Relaxed structures from a DFT study of trimethylamine adsorbed on methylated amorphous SiO2 (a model of SiOCH), with 2.8 Si-CH3 and 1.4 OH per nm²

They can include metastable forms and reference structures, such as a clean host or a free molecule. Learned potentials proposed many of the starting structures, and made any amorphous part.

A slab (C7H29NO56Si29), relaxed in r2SCAN+rVV10 with the first 34 atoms held:
122
Lattice="12.0481 0 0 -0.1842 12.0409 0 0 0 30" pbc="T T F"
H 6.495 8.504 6
H 1.397 2.37 6.221
H 5.891 4.253 6.189
H 11.44 11.547 6.236
O 0.269 11.59 6.618
O 0.771 2.226 6.933
O 8.161 3.645 7.092
H 10.634 4.226 7.212
Si 6.606 3.958 7.436
Si 6.571 8.685 7.449
Si 0.771 0.764 7.654
O 7.192 10.182 7.744
H 2.94 4.14 7.884
Si 9.444 3.98 8.027
O 5.941 2.668 8.148
O 7.549 7.546 8.092
O 5.076 8.57 8.086
O 2.237 0.405 8.21
O 6.488 5.182 8.481
O 9.145 0.083 8.704
O 11.695 0.874 8.784
O 9.067 5.368 8.81
O 3.884 10.753 8.875
O 9.703 2.679 8.951
Si 7.654 6.183 8.968
Si 7.948 10.878 9
Si 3.326 0.06 9.346
Si 10.2 1.178 9.301
Si 4.285 9.267 9.312
O 8.806 9.659 9.647
O 2.968 8.441 9.835
O 6.863 11.426 10.101
O 5.329 9.28 10.562
O 2.308 11.819 10.685
Si 3.015 4.297 9.331
O 3.012 5.892 9.464
O 4.473 1.164 9.664
Si 5.368 2.515 9.671
O 4.383 3.745 9.99
O 1.803 3.601 10.157
O 7.304 6.467 10.514
Si 2.85 7.022 10.577
O 6.539 2.636 10.807
O 10.323 1.083 10.904
Si 9.197 9.485 11.216
O 1.408 6.787 11.285
O 11.728 3.247 11.546
O 10.67 10.039 11.49
O 4.136 7.029 11.58
Si 1.296 3.312 11.67
O 9.019 7.969 11.72
Si 7.087 11.469 11.715
Si 10.47 2.317 11.943
O 9.046 3.149 11.883
Si 7.675 7.091 11.95
Si 4.972 8.396 11.914
Si 7.579 2.415 12.038
Si 1.999 0.294 12.127
O 7.927 0.849 12.052
O 8.164 10.348 12.099
O 1.975 1.93 12.222
O 0.308 11.843 12.326
O 6.409 7.962 12.518
O 1.675 4.573 12.653
Si 1.148 6.122 12.748
O 5.855 11.277 12.746
Si 11.426 10.62 12.794
O 3.979 9.243 12.865
O 7.999 5.956 13.026
O 11.684 6.138 13.341
O 0.283 9.368 13.276
O 2.725 11.609 13.258
O 10.772 1.81 13.431
O 7.061 2.761 13.536
H 9.223 3.882 13.743
O 1.92 7.169 13.74
Si 3.353 10.272 13.947
O 10.418 11.25 13.906
Si 1.125 8.481 14.337
Si 5.953 11.262 14.413
Si 10.325 0.709 14.547
O 9.172 4.279 14.624
Si 8.493 5.765 14.567
H 7.037 9.126 14.725
H 8.26 10.39 14.72
O 8.748 0.985 14.793
O 6.195 0.744 14.935
Si 7.375 1.859 14.901
Si 11.284 6.493 14.919
O 2.266 9.49 14.877
O 4.515 10.725 14.948
O 9.694 6.812 14.95
H 2.747 1.221 15.126
C 7.257 10.142 15.057
H 6.218 5.455 15.41
O 0.044 7.864 15.37
H 2.033 2.799 15.506
H 11.451 4.171 15.716
C 7.087 6.041 15.715
H 6.807 7.096 15.691
O 11.082 0.905 15.929
C 2.465 1.893 15.935
C 11.833 5.14 16.038
H 0.032 0.994 16.123
H 0.877 5.111 16.055
H 7.237 10.16 16.149
H 3.376 2.16 16.49
C 7.26 2.763 16.493
H 6.361 3.378 16.544
H 2.045 11.352 16.465
H 8.131 3.381 16.69
H 7.337 5.787 16.745
N 1.483 1.243 16.801
H 11.495 5.324 17.06
H 7.185 2.003 17.275
C 1.803 12.006 17.299
H 0.728 3.054 17.528
H 2.89 0.1 17.912
C 1.119 2.114 17.915
H 1.032 11.527 17.904
H 0.341 1.634 18.51
H 1.985 2.326 18.56

A slab (C7H29NO56Si29), relaxed in r2SCAN+rVV10 with the first 34 atoms held:
122
Lattice="12.0481 0 0 -0.1842 12.0409 0 0 0 30" pbc="T T F"
H 6.495 8.504 6
H 1.397 2.37 6.221
H 5.891 4.253 6.189
H 11.44 11.547 6.236
O 0.269 11.59 6.618
O 0.771 2.226 6.933
O 8.161 3.645 7.092
H 10.634 4.226 7.212
Si 6.606 3.958 7.436
Si 6.571 8.685 7.449
Si 0.771 0.764 7.654
O 7.192 10.182 7.744
H 2.94 4.14 7.884
Si 9.444 3.98 8.027
O 5.941 2.668 8.148
O 7.549 7.546 8.092
O 5.076 8.57 8.086
O 2.237 0.405 8.21
O 6.488 5.182 8.481
O 9.145 0.083 8.704
O 11.695 0.874 8.784
O 9.067 5.368 8.81
O 3.884 10.753 8.875
O 9.703 2.679 8.951
Si 7.654 6.183 8.968
Si 7.948 10.878 9
Si 3.326 0.06 9.346
Si 10.2 1.178 9.301
Si 4.285 9.267 9.312
O 8.806 9.659 9.647
O 2.968 8.441 9.835
O 6.863 11.426 10.101
O 5.329 9.28 10.562
O 2.308 11.819 10.685
Si 3.016 4.297 9.33
O 3.012 5.892 9.468
O 4.474 1.164 9.662
Si 5.368 2.515 9.671
O 4.384 3.746 9.99
O 1.802 3.597 10.147
O 7.307 6.461 10.517
Si 2.848 7.023 10.578
O 6.534 2.628 10.815
O 10.324 1.086 10.903
Si 9.2 9.483 11.213
O 1.404 6.793 11.286
O 11.725 3.26 11.535
O 10.677 10.029 11.482
O 4.132 7.033 11.584
Si 1.295 3.312 11.662
O 9.019 7.969 11.719
Si 7.092 11.469 11.714
Si 10.467 2.331 11.929
O 9.041 3.157 11.867
Si 4.968 8.4 11.917
Si 7.582 2.411 12.038
Si 7.675 7.092 11.951
Si 2.001 0.295 12.131
O 7.937 0.846 12.057
O 8.169 10.347 12.098
O 1.966 1.928 12.21
O 0.312 11.831 12.327
O 6.407 7.962 12.516
O 1.685 4.573 12.639
Si 1.157 6.117 12.746
O 5.86 11.277 12.744
Si 11.43 10.609 12.788
O 3.979 9.249 12.871
O 8.007 5.97 13.04
O 0.275 9.353 13.283
O 2.732 11.615 13.259
O 10.763 1.822 13.416
O 11.698 6.128 13.355
O 7.085 2.749 13.546
H 9.224 3.886 13.749
O 1.933 7.166 13.735
O 10.405 11.234 13.891
Si 3.353 10.283 13.954
Si 1.139 8.474 14.333
Si 5.96 11.249 14.408
Si 10.358 0.707 14.521
O 9.182 4.286 14.628
Si 8.51 5.775 14.578
H 7.058 9.109 14.647
O 8.787 0.985 14.826
H 8.267 10.384 14.752
O 6.236 0.723 14.946
Si 7.403 1.848 14.909
Si 11.309 6.474 14.936
O 2.264 9.495 14.879
O 9.719 6.811 14.969
C 7.255 10.108 15.037
O 4.524 10.721 14.95
H 6.237 5.475 15.436
O 0.069 7.853 15.382
C 7.111 6.055 15.735
H 6.836 7.111 15.716
O 11.277 0.923 15.804
H 11.447 4.159 15.772
H 0.897 5.065 16.056
C 11.853 5.127 16.063
H 7.183 10.069 16.127
H 11.355 0.208 16.528
C 7.277 2.761 16.497
H 6.381 3.381 16.536
H 10.616 9.59 16.54
H 8.15 3.376 16.698
H 7.368 5.796 16.763
H 0.856 10.163 16.987
H 11.545 5.339 17.089
H 7.187 2.008 17.284
H 9.313 10.533 17.287
C 10.307 10.113 17.445
N 11.243 11.193 17.741
C 0.557 10.69 17.891
H 1.239 11.526 18.045
H 10.254 9.384 18.269
H 0.642 10 18.744
H 10.009 0.305 18.755
C 10.826 11.944 18.918
H 11.695 0.735 19.08
H 10.812 11.314 19.821

A slab (C7H29NO56Si29), relaxed in r2SCAN+rVV10 with the first 34 atoms held:
122
Lattice="12.0481 0 0 -0.1842 12.0409 0 0 0 30" pbc="T T F"
H 6.495 8.504 6
H 1.397 2.37 6.221
H 5.891 4.253 6.189
H 11.44 11.547 6.236
O 0.269 11.59 6.618
O 0.771 2.226 6.933
O 8.161 3.645 7.092
H 10.634 4.226 7.212
Si 6.606 3.958 7.436
Si 6.571 8.685 7.449
Si 0.771 0.764 7.654
O 7.192 10.182 7.744
H 2.94 4.14 7.884
Si 9.444 3.98 8.027
O 5.941 2.668 8.148
O 7.549 7.546 8.092
O 5.076 8.57 8.086
O 2.237 0.405 8.21
O 6.488 5.182 8.481
O 9.145 0.083 8.704
O 11.695 0.874 8.784
O 9.067 5.368 8.81
O 3.884 10.753 8.875
O 9.703 2.679 8.951
Si 7.654 6.183 8.968
Si 7.948 10.878 9
Si 3.326 0.06 9.346
Si 10.2 1.178 9.301
Si 4.285 9.267 9.312
O 8.806 9.659 9.647
O 2.968 8.441 9.835
O 6.863 11.426 10.101
O 5.329 9.28 10.562
O 2.308 11.819 10.685
Si 3.008 4.292 9.33
O 2.99 5.885 9.489
O 4.473 1.164 9.663
Si 5.365 2.516 9.671
O 4.378 3.745 9.992
O 1.793 3.564 10.122
O 7.306 6.461 10.519
Si 2.838 7.029 10.589
O 6.53 2.631 10.817
O 10.318 1.076 10.902
Si 9.2 9.478 11.213
O 1.397 6.823 11.304
O 11.715 3.247 11.525
O 10.682 10.015 11.478
Si 1.284 3.31 11.641
O 4.128 7.038 11.589
O 9.011 7.967 11.722
Si 7.093 11.469 11.715
Si 10.462 2.32 11.927
O 9.042 3.153 11.869
Si 4.963 8.407 11.919
Si 7.579 2.413 12.039
Si 7.666 7.093 11.956
Si 2.002 0.296 12.128
O 7.935 0.849 12.058
O 8.18 10.356 12.098
O 1.958 1.931 12.211
O 0.314 11.826 12.324
O 6.402 7.971 12.518
O 1.672 4.58 12.589
O 5.865 11.277 12.748
Si 1.159 6.122 12.759
Si 11.448 10.587 12.776
O 3.974 9.263 12.867
O 7.979 5.976 13.055
O 0.3 9.345 13.271
O 2.728 11.631 13.268
O 10.767 1.796 13.411
O 11.705 6.128 13.369
O 7.089 2.756 13.546
H 3.812 3.55 13.578
H 9.209 3.919 13.733
O 1.949 7.163 13.748
O 10.434 11.217 13.895
H 4.226 5.21 14.035
Si 3.354 10.292 13.959
Si 1.15 8.471 14.345
C 4.092 4.193 14.413
Si 5.965 11.261 14.415
Si 10.327 0.678 14.498
O 9.163 4.296 14.621
Si 8.508 5.795 14.589
H 7.036 9.118 14.714
H 8.269 10.372 14.721
O 8.784 0.991 14.826
H 5.059 3.831 14.798
O 6.231 0.741 14.94
Si 7.4 1.864 14.916
Si 11.307 6.486 14.949
O 9.72 6.834 14.944
O 2.267 9.507 14.884
H 2.47 2.216 14.983
O 4.526 10.736 14.95
C 7.263 10.13 15.053
N 3.058 4.169 15.431
O 0.074 7.861 15.384
H 6.251 5.544 15.524
C 2.789 2.803 15.848
H 0.825 4.885 15.834
C 7.154 6.09 15.791
H 6.915 7.156 15.805
O 11.159 0.867 15.874
H 11.954 0.348 16.005
H 11.227 4.244 15.962
C 11.835 5.14 16.077
H 7.239 10.14 16.146
H 3.595 6.022 16.231
H 3.679 2.311 16.283
C 7.32 2.76 16.513
H 1.989 2.793 16.591
H 6.458 3.422 16.576
C 3.441 4.992 16.561
H 8.224 3.33 16.712
H 7.447 5.806 16.803
H 4.373 4.641 17.043
H 11.797 5.471 17.117
H 7.207 1.999 17.29
H 2.651 4.984 17.315

A slab (C7H29NO56Si29), relaxed in r2SCAN+rVV10 with the first 34 atoms held:
122
Lattice="12.0481 0 0 -0.1842 12.0409 0 0 0 30" pbc="T T F"
H 6.495 8.504 6
H 1.397 2.37 6.221
H 5.891 4.253 6.189
H 11.44 11.547 6.236
O 0.269 11.59 6.618
O 0.771 2.226 6.933
O 8.161 3.645 7.092
H 10.634 4.226 7.212
Si 6.606 3.958 7.436
Si 6.571 8.685 7.449
Si 0.771 0.764 7.654
O 7.192 10.182 7.744
H 2.94 4.14 7.884
Si 9.444 3.98 8.027
O 5.941 2.668 8.148
O 7.549 7.546 8.092
O 5.076 8.57 8.086
O 2.237 0.405 8.21
O 6.488 5.182 8.481
O 9.145 0.083 8.704
O 11.695 0.874 8.784
O 9.067 5.368 8.81
O 3.884 10.753 8.875
O 9.703 2.679 8.951
Si 7.654 6.183 8.968
Si 7.948 10.878 9
Si 3.326 0.06 9.346
Si 10.2 1.178 9.301
Si 4.285 9.267 9.312
O 8.806 9.659 9.647
O 2.968 8.441 9.835
O 6.863 11.426 10.101
O 5.329 9.28 10.562
O 2.308 11.819 10.685
Si 3.007 4.291 9.33
O 2.985 5.883 9.49
O 4.473 1.164 9.664
Si 5.365 2.517 9.671
O 4.379 3.746 9.992
O 1.794 3.558 10.121
O 7.304 6.461 10.518
Si 2.837 7.029 10.589
O 6.532 2.633 10.815
O 10.32 1.077 10.902
Si 9.198 9.478 11.214
O 1.397 6.823 11.305
O 11.717 3.248 11.529
O 10.68 10.015 11.481
Si 1.286 3.308 11.641
O 4.128 7.037 11.588
O 9.009 7.966 11.722
Si 7.092 11.469 11.715
Si 10.464 2.319 11.93
O 9.043 3.152 11.876
Si 4.962 8.407 11.919
Si 7.578 2.413 12.039
Si 7.663 7.093 11.956
Si 2.002 0.294 12.129
O 7.935 0.849 12.054
O 8.178 10.355 12.098
O 1.958 1.929 12.214
O 0.315 11.821 12.325
O 6.4 7.972 12.518
O 1.679 4.579 12.587
O 5.865 11.28 12.749
Si 1.163 6.12 12.759
Si 11.446 10.585 12.779
O 3.973 9.262 12.866
O 7.973 5.974 13.054
O 0.296 9.34 13.276
O 2.728 11.629 13.27
O 10.773 1.793 13.413
O 11.708 6.122 13.368
O 7.08 2.754 13.543
H 3.813 3.521 13.604
H 9.208 3.922 13.721
O 1.95 7.161 13.75
O 10.435 11.218 13.898
H 4.241 5.186 14.029
Si 3.353 10.289 13.959
Si 1.149 8.467 14.348
C 4.091 4.179 14.427
Si 5.963 11.262 14.417
Si 10.321 0.678 14.499
O 9.158 4.29 14.613
Si 8.506 5.791 14.586
H 7.035 9.121 14.72
H 8.268 10.373 14.724
O 8.775 0.986 14.812
H 5.05 3.816 14.831
O 6.223 0.742 14.944
Si 7.395 1.863 14.913
Si 11.306 6.48 14.947
O 9.719 6.83 14.937
O 2.265 9.505 14.884
H 2.45 2.23 15.026
O 4.525 10.732 14.951
C 7.262 10.134 15.056
N 3.047 4.187 15.435
O 0.075 7.852 15.387
H 6.263 5.517 15.552
C 7.16 6.083 15.798
H 6.901 7.144 15.798
O 11.129 0.873 15.887
C 2.764 2.834 15.881
H 11.238 4.223 15.914
H 0.825 4.899 15.858
H 11.986 0.459 15.99
C 11.823 5.128 16.071
H 7.238 10.146 16.149
H 3.59 6.055 16.196
H 3.644 2.346 16.337
C 7.331 2.755 16.514
C 3.426 5.034 16.549
H 1.956 2.848 16.615
H 6.478 3.427 16.588
H 8.243 3.312 16.709
H 7.473 5.821 16.809
H 4.351 4.688 17.048
H 11.74 5.434 17.116
H 7.215 1.991 17.287
H 2.63 5.05 17.295

A slab (C7H29NO56Si29), relaxed in r2SCAN+rVV10 with the first 34 atoms held:
122
Lattice="12.0481 0 0 -0.1842 12.0409 0 0 0 30" pbc="T T F"
H 6.495 8.504 6
H 1.397 2.37 6.221
H 5.891 4.253 6.189
H 11.44 11.547 6.236
O 0.269 11.59 6.618
O 0.771 2.226 6.933
O 8.161 3.645 7.092
H 10.634 4.226 7.212
Si 6.606 3.958 7.436
Si 6.571 8.685 7.449
Si 0.771 0.764 7.654
O 7.192 10.182 7.744
H 2.94 4.14 7.884
Si 9.444 3.98 8.027
O 5.941 2.668 8.148
O 7.549 7.546 8.092
O 5.076 8.57 8.086
O 2.237 0.405 8.21
O 6.488 5.182 8.481
O 9.145 0.083 8.704
O 11.695 0.874 8.784
O 9.067 5.368 8.81
O 3.884 10.753 8.875
O 9.703 2.679 8.951
Si 7.654 6.183 8.968
Si 7.948 10.878 9
Si 3.326 0.06 9.346
Si 10.2 1.178 9.301
Si 4.285 9.267 9.312
O 8.806 9.659 9.647
O 2.968 8.441 9.835
O 6.863 11.426 10.101
O 5.329 9.28 10.562
O 2.308 11.819 10.685
Si 3.017 4.297 9.329
O 3.014 5.892 9.466
O 4.473 1.164 9.662
Si 5.367 2.514 9.67
O 4.386 3.746 9.99
O 1.804 3.595 10.145
O 7.307 6.461 10.517
Si 2.848 7.022 10.576
O 6.533 2.625 10.814
O 10.325 1.089 10.903
Si 9.199 9.483 11.214
O 1.403 6.79 11.28
O 11.725 3.266 11.526
O 10.674 10.032 11.49
O 4.131 7.032 11.583
Si 1.296 3.313 11.659
O 9.018 7.968 11.719
Si 7.092 11.469 11.714
Si 10.467 2.339 11.922
O 9.038 3.16 11.863
Si 4.967 8.4 11.917
Si 7.581 2.41 12.037
Si 7.675 7.091 11.951
Si 2.001 0.293 12.132
O 7.938 0.846 12.058
O 8.165 10.345 12.099
O 1.962 1.927 12.209
O 0.313 11.827 12.332
O 6.406 7.96 12.517
O 1.688 4.573 12.635
Si 1.157 6.117 12.742
O 5.86 11.278 12.744
Si 11.424 10.613 12.798
O 3.979 9.248 12.872
O 8.007 5.969 13.04
O 0.255 9.354 13.306
O 2.733 11.613 13.259
O 10.763 1.836 13.41
O 11.698 6.12 13.351
O 7.08 2.748 13.543
O 1.931 7.171 13.727
H 9.221 3.883 13.751
O 10.4 11.253 13.895
Si 3.35 10.28 13.957
Si 1.133 8.47 14.342
Si 5.959 11.248 14.408
Si 10.358 0.729 14.519
O 9.168 4.278 14.632
Si 8.507 5.772 14.577
H 7.078 9.113 14.63
O 8.787 0.997 14.833
H 8.27 10.401 14.758
O 6.237 0.72 14.948
Si 7.398 1.853 14.91
Si 11.311 6.457 14.934
O 2.261 9.492 14.882
O 9.722 6.8 14.967
C 7.26 10.11 15.035
O 4.525 10.717 14.951
H 6.23 5.487 15.432
O 0.077 7.826 15.389
H 11.45 4.131 15.745
C 7.108 6.06 15.733
H 6.84 7.119 15.715
O 11.284 0.962 15.795
H 0.891 5.042 16.056
C 11.848 5.098 16.051
H 7.181 10.055 16.124
C 7.261 2.765 16.498
H 6.368 3.389 16.529
H 10.53 9.84 16.513
H 11.207 0.356 16.611
H 8.134 3.376 16.707
H 7.361 5.798 16.761
H 0.169 10.077 16.983
H 11.526 5.296 17.076
H 7.16 2.011 17.283
C 11.19 10.081 17.347
H 8.824 11.247 17.465
N 10.867 11.405 17.869
H 11.088 9.299 18.113
C 9.479 11.482 18.305
H 9.443 0.455 18.642
H 0.758 11.777 18.552
C 11.784 11.796 18.932
H 9.266 10.781 19.125
H 11.737 0.77 19.257
H 11.717 11.122 19.799

A slab (C7H29NO56Si29), relaxed in r2SCAN+rVV10 with the first 34 atoms held:
122
Lattice="12.0481 0 0 -0.1842 12.0409 0 0 0 30" pbc="T T F"
H 6.495 8.504 6
H 1.397 2.37 6.221
H 5.891 4.253 6.189
H 11.44 11.547 6.236
O 0.269 11.59 6.618
O 0.771 2.226 6.933
O 8.161 3.645 7.092
H 10.634 4.226 7.212
Si 6.606 3.958 7.436
Si 6.571 8.685 7.449
Si 0.771 0.764 7.654
O 7.192 10.182 7.744
H 2.94 4.14 7.884
Si 9.444 3.98 8.027
O 5.941 2.668 8.148
O 7.549 7.546 8.092
O 5.076 8.57 8.086
O 2.237 0.405 8.21
O 6.488 5.182 8.481
O 9.145 0.083 8.704
O 11.695 0.874 8.784
O 9.067 5.368 8.81
O 3.884 10.753 8.875
O 9.703 2.679 8.951
Si 7.654 6.183 8.968
Si 7.948 10.878 9
Si 3.326 0.06 9.346
Si 10.2 1.178 9.301
Si 4.285 9.267 9.312
O 8.806 9.659 9.647
O 2.968 8.441 9.835
O 6.863 11.426 10.101
O 5.329 9.28 10.562
O 2.308 11.819 10.685
Si 3.011 4.296 9.332
O 3.004 5.892 9.467
O 4.473 1.165 9.664
Si 5.367 2.517 9.67
O 4.381 3.746 9.99
O 1.8 3.597 10.156
O 7.303 6.469 10.514
Si 2.848 7.022 10.579
O 6.539 2.639 10.806
O 10.321 1.082 10.904
Si 9.201 9.486 11.215
O 1.408 6.793 11.292
O 10.675 10.038 11.487
O 11.728 3.243 11.551
O 4.137 7.027 11.578
Si 1.296 3.311 11.672
O 9.018 7.971 11.721
Si 7.089 11.468 11.714
Si 10.469 2.314 11.946
O 9.046 3.147 11.888
Si 7.673 7.094 11.949
Si 4.969 8.396 11.913
Si 7.576 2.416 12.038
Si 2.006 0.295 12.131
O 7.923 0.85 12.052
O 8.172 10.353 12.099
O 1.979 1.93 12.223
O 0.315 11.842 12.328
O 6.407 7.966 12.519
O 1.675 4.573 12.651
O 5.86 11.266 12.745
Si 1.148 6.121 12.752
Si 11.435 10.616 12.79
O 3.969 9.241 12.858
O 7.992 5.957 13.025
O 11.685 6.137 13.348
O 0.293 9.363 13.265
O 2.736 11.614 13.261
O 10.771 1.8 13.432
O 7.055 2.758 13.536
H 9.223 3.887 13.744
O 1.922 7.164 13.749
Si 3.354 10.271 13.947
O 10.43 11.24 13.91
Si 1.128 8.481 14.335
Si 5.961 11.249 14.41
Si 10.319 0.698 14.543
O 9.17 4.285 14.624
Si 8.489 5.77 14.565
H 7.05 9.119 14.732
H 8.273 10.383 14.713
O 8.743 0.979 14.782
O 6.193 0.733 14.933
Si 7.37 1.851 14.897
Si 11.278 6.503 14.922
O 9.687 6.823 14.942
O 2.266 9.491 14.878
O 4.529 10.7 14.945
C 7.272 10.137 15.056
H 6.219 5.451 15.416
O 0.039 7.876 15.368
H 2.911 0.811 15.746
H 11.435 4.19 15.749
C 7.086 6.039 15.718
H 6.802 7.094 15.698
O 11.052 0.905 15.938
H 0.858 5.13 16.088
C 11.814 5.163 16.061
H 7.256 10.163 16.148
H 12.022 0.804 16.206
H 1.778 2.813 16.429
C 7.26 2.753 16.49
H 6.358 3.363 16.547
H 2.333 11.314 16.535
C 2.617 0.345 16.686
H 8.13 3.376 16.681
H 7.342 5.784 16.747
N 1.344 0.897 17.139
H 11.467 5.362 17.078
H 7.195 1.993 17.273
H 3.419 0.519 17.421
C 1.459 2.335 17.355
H 0.487 2.741 17.636
H 2.19 2.57 18.143
H 0.606 11.202 18.167
C 0.894 0.229 18.357
H 11.97 0.626 18.648
H 1.604 0.375 19.186

A slab (C4H20O56Si29), relaxed in r2SCAN+rVV10 with the first 34 atoms held:
109
Lattice="12.0481 0 0 -0.1842 12.0409 0 0 0 30" pbc="T T F"
H 6.495 8.504 6
H 1.397 2.37 6.221
H 5.891 4.253 6.189
H 11.44 11.547 6.236
O 0.269 11.59 6.618
O 0.771 2.226 6.933
O 8.161 3.645 7.092
H 10.634 4.226 7.212
Si 6.606 3.958 7.436
Si 6.571 8.685 7.449
Si 0.771 0.764 7.654
O 7.192 10.182 7.744
H 2.94 4.14 7.884
Si 9.444 3.98 8.027
O 5.941 2.668 8.148
O 7.549 7.546 8.092
O 5.076 8.57 8.086
O 2.237 0.405 8.21
O 6.488 5.182 8.481
O 9.145 0.083 8.704
O 11.695 0.874 8.784
O 9.067 5.368 8.81
O 3.884 10.753 8.875
O 9.703 2.679 8.951
Si 7.654 6.183 8.968
Si 7.948 10.878 9
Si 3.326 0.06 9.346
Si 10.2 1.178 9.301
Si 4.285 9.267 9.312
O 8.806 9.659 9.647
O 2.968 8.441 9.835
O 6.863 11.426 10.101
O 5.329 9.28 10.562
O 2.308 11.819 10.685
Si 3.014 4.297 9.332
O 3.009 5.892 9.471
O 4.473 1.164 9.663
Si 5.368 2.515 9.671
O 4.384 3.745 9.99
O 1.801 3.596 10.152
O 7.306 6.465 10.516
Si 2.849 7.024 10.582
O 6.538 2.627 10.81
O 10.325 1.085 10.903
Si 9.202 9.48 11.211
O 1.409 6.794 11.295
O 11.728 3.256 11.549
O 10.683 10.026 11.469
O 4.136 7.033 11.583
Si 1.299 3.316 11.669
O 9.018 7.968 11.72
Si 7.093 11.466 11.715
Si 10.47 2.326 11.933
O 9.044 3.151 11.876
Si 4.968 8.403 11.919
Si 7.579 2.412 12.039
Si 7.673 7.092 11.952
Si 2.008 0.296 12.131
O 7.932 0.846 12.064
O 8.182 10.354 12.096
O 1.967 1.929 12.217
O 0.318 11.831 12.332
O 6.408 7.968 12.517
O 1.69 4.575 12.644
O 5.864 11.261 12.744
Si 1.161 6.121 12.758
Si 11.441 10.597 12.772
O 3.971 9.25 12.867
O 7.997 5.963 13.035
O 0.285 9.348 13.269
O 2.736 11.623 13.264
O 10.766 1.799 13.418
O 11.702 6.127 13.362
O 7.073 2.758 13.541
H 9.213 3.893 13.738
O 1.937 7.17 13.747
O 10.419 11.224 13.885
Si 3.354 10.283 13.957
Si 1.137 8.478 14.343
Si 5.966 11.245 14.41
Si 10.318 0.682 14.501
O 9.17 4.281 14.623
Si 8.501 5.773 14.575
H 7.054 9.109 14.71
H 8.275 10.373 14.722
O 8.781 1.014 14.838
O 6.23 0.726 14.927
Si 7.381 1.865 14.911
Si 11.299 6.486 14.94
O 2.255 9.512 14.88
O 4.53 10.715 14.949
O 9.708 6.813 14.951
C 7.27 10.123 15.05
H 6.232 5.465 15.438
O 0.056 7.865 15.378
C 7.103 6.052 15.731
H 6.82 7.106 15.705
H 11.426 4.178 15.788
O 11.159 0.851 15.874
H 11.937 0.308 16.005
H 0.875 5.082 16.087
C 11.832 5.146 16.079
H 7.242 10.132 16.143
C 7.239 2.77 16.498
H 6.326 3.363 16.541
H 8.094 3.408 16.7
H 7.362 5.805 16.761
H 11.511 5.363 17.1
H 7.176 2.013 17.283
